Relaxed structures from a DFT study of SiClF2 adsorbed on Si-terminated TaSi2(10-12)

They can include metastable forms and reference structures, such as a clean host or a free molecule. Learned potentials proposed many of the starting structures, and made any amorphous part.

A slab (ClF2Si61Ta27), relaxed in rev-vdW-DF2 with the first 45 atoms held:
91
Lattice="14.3049 0 0 -4.6427 10.6756 0 0 0 22.5" pbc="T T F"
Si 10.787 1.638 6
Si 6.519 2.264 6.038
Si -0.298 5.197 6
Si 9.74 5.822 6.038
Si 2.923 8.755 6
Si -1.344 9.381 6.038
Si 13.721 0.529 6.488
Si 2.636 4.087 6.488
Si 5.857 7.646 6.488
Ta 8.317 0.564 6.88
Si 4.068 1.101 6.86
Ta 11.538 4.123 6.88
Si 7.289 4.66 6.86
Ta 0.454 7.681 6.88
Si 10.509 8.218 6.86
Ta 0.257 3.004 7.31
Ta 3.478 6.563 7.31
Ta 6.698 10.121 7.31
Ta 1.67 0.107 7.74
Ta 4.891 3.665 7.74
Ta 8.112 7.224 7.74
Si 9.069 3.049 7.759
Si -2.015 6.607 7.759
Si 1.205 10.166 7.759
Si 12.182 1.921 8.132
Si 1.098 5.48 8.132
Si 4.319 9.038 8.132
Si 6.761 2.045 8.581
Si 2.493 2.671 8.62
Si 9.981 5.604 8.581
Si 5.714 6.229 8.62
Si -1.103 9.162 8.581
Si 8.935 9.788 8.62
Si 9.695 0.936 9.069
Si -1.389 4.494 9.069
Si 1.831 8.053 9.069
Si 0.042 1.508 9.442
Si 3.263 5.067 9.442
Si 6.483 8.625 9.442
Ta 4.291 0.971 9.461
Ta 7.512 4.53 9.461
Ta 10.733 8.088 9.461
Ta 10.536 3.411 9.891
Ta -0.548 6.97 9.891
Ta 2.672 10.528 9.891
Ta 11.947 0.521 10.297
Si 5.043 3.448 10.312
Ta 0.864 4.076 10.304
Si 8.264 7 10.31
Ta 4.083 7.634 10.307
Si -2.812 10.559 10.333
Si 8.175 2.33 10.69
Si 11.397 5.887 10.697
Si 0.311 9.434 10.746
Si 2.7 2.438 11.237
Si 12.773 3.085 11.173
Si 1.686 6.651 11.187
Si 9.132 9.571 11.217
Si 4.916 10.2 11.167
Si 5.926 6.02 11.255
Si 5.652 1.371 11.693
Si 8.863 4.923 11.716
Si -2.194 8.48 11.718
Ta 0.27 1.41 12.017
Ta 3.506 4.97 12.023
Ta 6.73 8.528 12.021
Si 10.407 1.919 12.2
Si -0.657 5.46 12.202
Si 2.564 9.017 12.212
Ta 6.546 3.795 12.393
Ta 9.763 7.357 12.388
Ta 3.328 0.242 12.502
Ta 7.93 0.926 12.832
Ta 11.124 4.453 12.833
Si 12.213 0.256 12.94
Ta 0.053 8.025 12.942
Si 1.146 3.779 12.952
Si 4.375 7.381 12.952
Si 4.133 2.709 13.217
Si -3.755 9.796 13.21
Si 7.359 6.229 13.25
Si -2.261 6.787 13.537
Si 12.745 2.626 13.578
Si 8.867 3.312 13.617
Si 1.699 6.162 13.575
Si 4.917 9.774 13.572
Si 1.096 10.474 13.552
Si -1.38 10.52 15.089
Cl -0.361 8.566 15.58
F -2.737 10.291 15.948
F 4.089 0.79 16.107

A slab (ClF2Si61Ta27), relaxed in rev-vdW-DF2 with the first 45 atoms held:
91
Lattice="14.3049 0 0 -4.6427 10.6756 0 0 0 22.5" pbc="T T F"
Si 10.787 1.638 6
Si 6.519 2.264 6.038
Si -0.298 5.197 6
Si 9.74 5.822 6.038
Si 2.923 8.755 6
Si -1.344 9.381 6.038
Si 13.721 0.529 6.488
Si 2.636 4.087 6.488
Si 5.857 7.646 6.488
Ta 8.317 0.564 6.88
Si 4.068 1.101 6.86
Ta 11.538 4.123 6.88
Si 7.289 4.66 6.86
Ta 0.454 7.681 6.88
Si 10.509 8.218 6.86
Ta 0.257 3.004 7.31
Ta 3.478 6.563 7.31
Ta 6.698 10.121 7.31
Ta 1.67 0.107 7.74
Ta 4.891 3.665 7.74
Ta 8.112 7.224 7.74
Si 9.069 3.049 7.759
Si -2.015 6.607 7.759
Si 1.205 10.166 7.759
Si 12.182 1.921 8.132
Si 1.098 5.48 8.132
Si 4.319 9.038 8.132
Si 6.761 2.045 8.581
Si 2.493 2.671 8.62
Si 9.981 5.604 8.581
Si 5.714 6.229 8.62
Si -1.103 9.162 8.581
Si 8.935 9.788 8.62
Si 9.695 0.936 9.069
Si -1.389 4.494 9.069
Si 1.831 8.053 9.069
Si 0.042 1.508 9.442
Si 3.263 5.067 9.442
Si 6.483 8.625 9.442
Ta 4.291 0.971 9.461
Ta 7.512 4.53 9.461
Ta 10.733 8.088 9.461
Ta 10.536 3.411 9.891
Ta -0.548 6.97 9.891
Ta 2.672 10.528 9.891
Ta 11.952 0.518 10.301
Si 5.045 3.445 10.309
Ta 0.863 4.072 10.301
Si 8.274 7.003 10.311
Ta 4.088 7.633 10.305
Si -2.82 10.559 10.313
Si 8.18 2.339 10.694
Si 11.398 5.883 10.697
Si 0.313 9.441 10.698
Si 4.925 10.2 11.133
Si 12.777 3.086 11.179
Si 1.691 6.634 11.177
Si 2.703 2.461 11.251
Si 5.92 6.021 11.262
Si 9.147 9.579 11.26
Si 5.658 1.371 11.707
Si 8.875 4.926 11.704
Si -2.215 8.479 11.718
Ta 0.288 1.411 12.026
Ta 3.509 4.964 12.024
Ta 6.733 8.521 12.027
Si 10.407 1.926 12.212
Si -0.682 5.48 12.213
Si 2.546 9.024 12.206
Ta 3.327 0.237 12.387
Ta 6.549 3.796 12.378
Ta 9.77 7.35 12.387
Ta 11.129 4.473 12.844
Ta 0.049 8.018 12.838
Si 12.217 0.274 12.94
Ta 7.931 0.911 12.868
Si 1.133 3.816 12.944
Si 4.332 7.357 12.953
Si 4.145 2.665 13.237
Si 7.381 6.218 13.24
Si -3.713 9.781 13.246
Si 4.922 9.736 13.499
Si 12.764 2.651 13.585
Si 8.869 3.317 13.619
Si 1.672 6.191 13.585
Si -2.22 6.873 13.623
Si 0.988 10.399 13.555
Si 7.826 0.801 15.496
F 9.181 1.274 16.244
F 6.691 1.72 16.187
Cl 2.852 9.572 16.341

A slab (ClF2Si61Ta27), relaxed in rev-vdW-DF2 with the first 45 atoms held:
91
Lattice="14.3049 0 0 -4.6427 10.6756 0 0 0 22.5" pbc="T T F"
Si 10.787 1.638 6
Si 6.519 2.264 6.038
Si -0.298 5.197 6
Si 9.74 5.822 6.038
Si 2.923 8.755 6
Si -1.344 9.381 6.038
Si 13.721 0.529 6.488
Si 2.636 4.087 6.488
Si 5.857 7.646 6.488
Ta 8.317 0.564 6.88
Si 4.068 1.101 6.86
Ta 11.538 4.123 6.88
Si 7.289 4.66 6.86
Ta 0.454 7.681 6.88
Si 10.509 8.218 6.86
Ta 0.257 3.004 7.31
Ta 3.478 6.563 7.31
Ta 6.698 10.121 7.31
Ta 1.67 0.107 7.74
Ta 4.891 3.665 7.74
Ta 8.112 7.224 7.74
Si 9.069 3.049 7.759
Si -2.015 6.607 7.759
Si 1.205 10.166 7.759
Si 12.182 1.921 8.132
Si 1.098 5.48 8.132
Si 4.319 9.038 8.132
Si 6.761 2.045 8.581
Si 2.493 2.671 8.62
Si 9.981 5.604 8.581
Si 5.714 6.229 8.62
Si -1.103 9.162 8.581
Si 8.935 9.788 8.62
Si 9.695 0.936 9.069
Si -1.389 4.494 9.069
Si 1.831 8.053 9.069
Si 0.042 1.508 9.442
Si 3.263 5.067 9.442
Si 6.483 8.625 9.442
Ta 4.291 0.971 9.461
Ta 7.512 4.53 9.461
Ta 10.733 8.088 9.461
Ta 10.536 3.411 9.891
Ta -0.548 6.97 9.891
Ta 2.672 10.528 9.891
Ta 11.95 0.52 10.297
Si 5.048 3.447 10.31
Ta 0.864 4.073 10.298
Si 8.259 6.999 10.323
Ta 4.084 7.636 10.3
Si -2.807 10.564 10.317
Si 8.18 2.325 10.695
Si 11.403 5.878 10.696
Si 0.32 9.439 10.695
Si 12.769 3.086 11.166
Si 5.914 6.009 11.235
Si 1.693 6.646 11.174
Si 4.907 10.208 11.176
Si 2.707 2.461 11.25
Si 9.092 9.556 11.273
Si 5.658 1.369 11.708
Si 8.874 4.915 11.71
Si -2.2 8.444 11.726
Ta 0.279 1.431 12.003
Ta 3.506 4.967 12.021
Ta 6.701 8.528 12.02
Si 10.4 1.923 12.209
Si -0.666 5.473 12.194
Si 2.546 9.043 12.208
Ta 3.349 0.233 12.371
Ta 6.55 3.789 12.388
Ta 9.769 7.33 12.437
Ta 7.913 0.922 12.843
Ta 11.135 4.469 12.843
Ta 0.054 8.032 12.845
Si 12.191 0.27 12.94
Si 1.134 3.825 12.943
Si 4.34 7.389 12.945
Si 4.146 2.668 13.241
Si 7.359 6.208 13.229
Si -3.656 9.886 13.193
Si 12.795 2.668 13.573
Si 8.873 3.309 13.621
Si 1.686 6.201 13.577
Si -2.166 6.826 13.621
Si 4.895 9.767 13.582
Si 1.011 10.434 13.611
Si 9.278 7.823 14.917
F 7.888 8.401 15.507
Cl -3.843 9.773 15.506
F 9.811 6.918 16.135

A slab (ClF2Si61Ta27), relaxed in rev-vdW-DF2 with the first 45 atoms held:
91
Lattice="14.3049 0 0 -4.6427 10.6756 0 0 0 22.5" pbc="T T F"
Si 10.787 1.638 6
Si 6.519 2.264 6.038
Si -0.298 5.197 6
Si 9.74 5.822 6.038
Si 2.923 8.755 6
Si -1.344 9.381 6.038
Si 13.721 0.529 6.488
Si 2.636 4.087 6.488
Si 5.857 7.646 6.488
Ta 8.317 0.564 6.88
Si 4.068 1.101 6.86
Ta 11.538 4.123 6.88
Si 7.289 4.66 6.86
Ta 0.454 7.681 6.88
Si 10.509 8.218 6.86
Ta 0.257 3.004 7.31
Ta 3.478 6.563 7.31
Ta 6.698 10.121 7.31
Ta 1.67 0.107 7.74
Ta 4.891 3.665 7.74
Ta 8.112 7.224 7.74
Si 9.069 3.049 7.759
Si -2.015 6.607 7.759
Si 1.205 10.166 7.759
Si 12.182 1.921 8.132
Si 1.098 5.48 8.132
Si 4.319 9.038 8.132
Si 6.761 2.045 8.581
Si 2.493 2.671 8.62
Si 9.981 5.604 8.581
Si 5.714 6.229 8.62
Si -1.103 9.162 8.581
Si 8.935 9.788 8.62
Si 9.695 0.936 9.069
Si -1.389 4.494 9.069
Si 1.831 8.053 9.069
Si 0.042 1.508 9.442
Si 3.263 5.067 9.442
Si 6.483 8.625 9.442
Ta 4.291 0.971 9.461
Ta 7.512 4.53 9.461
Ta 10.733 8.088 9.461
Ta 10.536 3.411 9.891
Ta -0.548 6.97 9.891
Ta 2.672 10.528 9.891
Ta 11.951 0.518 10.302
Si 5.047 3.445 10.309
Ta 0.863 4.073 10.301
Si 8.274 7.004 10.311
Ta 4.088 7.633 10.305
Si -2.821 10.558 10.313
Si 8.18 2.338 10.697
Si 11.398 5.884 10.697
Si 0.313 9.441 10.697
Si 4.923 10.2 11.141
Si 2.701 2.46 11.244
Si 12.777 3.085 11.178
Si 1.691 6.635 11.176
Si 5.92 6.021 11.261
Si 9.147 9.579 11.261
Si 5.657 1.374 11.712
Si 8.875 4.928 11.701
Si -2.216 8.479 11.718
Ta 0.288 1.411 12.026
Ta 3.508 4.964 12.023
Ta 6.734 8.522 12.026
Si 10.407 1.925 12.212
Si -0.682 5.48 12.212
Si 2.547 9.024 12.204
Ta 3.326 0.238 12.385
Ta 6.548 3.798 12.379
Ta 9.769 7.351 12.387
Ta 11.13 4.474 12.843
Ta 0.049 8.018 12.839
Si 12.216 0.273 12.94
Ta 7.931 0.911 12.874
Si 1.134 3.816 12.943
Si 4.34 7.361 12.954
Si 4.124 2.668 13.233
Si 7.379 6.219 13.24
Si -3.713 9.782 13.246
Si 4.932 9.745 13.511
Si 12.765 2.652 13.585
Si 8.871 3.323 13.614
Si 1.672 6.19 13.584
Si -2.22 6.873 13.623
Si 0.984 10.395 13.551
Si 7.76 0.924 15.504
F 2.814 10.165 16.196
F 9.116 1.387 16.258
Cl 6.305 2.19 16.327

A slab (ClF2Si61Ta27), relaxed in rev-vdW-DF2 with the first 45 atoms held:
91
Lattice="14.3049 0 0 -4.6427 10.6756 0 0 0 22.5" pbc="T T F"
Si 10.787 1.638 6
Si 6.519 2.264 6.038
Si -0.298 5.197 6
Si 9.74 5.822 6.038
Si 2.923 8.755 6
Si -1.344 9.381 6.038
Si 13.721 0.529 6.488
Si 2.636 4.087 6.488
Si 5.857 7.646 6.488
Ta 8.317 0.564 6.88
Si 4.068 1.101 6.86
Ta 11.538 4.123 6.88
Si 7.289 4.66 6.86
Ta 0.454 7.681 6.88
Si 10.509 8.218 6.86
Ta 0.257 3.004 7.31
Ta 3.478 6.563 7.31
Ta 6.698 10.121 7.31
Ta 1.67 0.107 7.74
Ta 4.891 3.665 7.74
Ta 8.112 7.224 7.74
Si 9.069 3.049 7.759
Si -2.015 6.607 7.759
Si 1.205 10.166 7.759
Si 12.182 1.921 8.132
Si 1.098 5.48 8.132
Si 4.319 9.038 8.132
Si 6.761 2.045 8.581
Si 2.493 2.671 8.62
Si 9.981 5.604 8.581
Si 5.714 6.229 8.62
Si -1.103 9.162 8.581
Si 8.935 9.788 8.62
Si 9.695 0.936 9.069
Si -1.389 4.494 9.069
Si 1.831 8.053 9.069
Si 0.042 1.508 9.442
Si 3.263 5.067 9.442
Si 6.483 8.625 9.442
Ta 4.291 0.971 9.461
Ta 7.512 4.53 9.461
Ta 10.733 8.088 9.461
Ta 10.536 3.411 9.891
Ta -0.548 6.97 9.891
Ta 2.672 10.528 9.891
Ta 11.953 0.509 10.306
Si 5.038 3.435 10.312
Ta 0.866 4.072 10.301
Si 8.293 7.011 10.335
Ta 4.077 7.636 10.294
Si -2.819 10.559 10.311
Si 8.177 2.327 10.699
Si 11.388 5.898 10.721
Si 0.307 9.444 10.691
Si 12.784 3.074 11.162
Si 5.899 5.998 11.181
Si 1.696 6.639 11.166
Si 4.909 10.196 11.175
Si 2.706 2.458 11.259
Si 9.147 9.557 11.265
Si 5.643 1.358 11.717
Si 8.867 4.945 11.736
Si -2.229 8.484 11.71
Ta 0.292 1.402 12.025
Ta 3.504 4.965 12.022
Ta 6.707 8.516 12.02
Si 10.418 1.893 12.194
Si -0.663 5.462 12.188
Si 2.537 9.034 12.203
Ta 3.322 0.23 12.39
Ta 6.536 3.793 12.388
Ta 9.749 7.356 12.502
Ta 7.906 0.892 12.836
Ta 0.052 8.029 12.829
Si 1.139 3.821 12.942
Ta 11.152 4.454 12.88
Si 4.351 7.362 12.932
Si 12.208 0.222 12.957
Si 4.149 2.662 13.249
Si 7.193 6.237 13.206
Si -3.705 9.814 13.248
Si 12.766 2.594 13.547
Si 8.839 3.247 13.525
Si 1.692 6.213 13.57
Si -2.141 6.867 13.576
Si 4.866 9.727 13.582
Si 0.999 10.427 13.618
Si 10.616 5.038 15.346
Cl 9.288 6.829 15.258
F 9.746 4.104 16.341
F 11.749 5.573 16.367
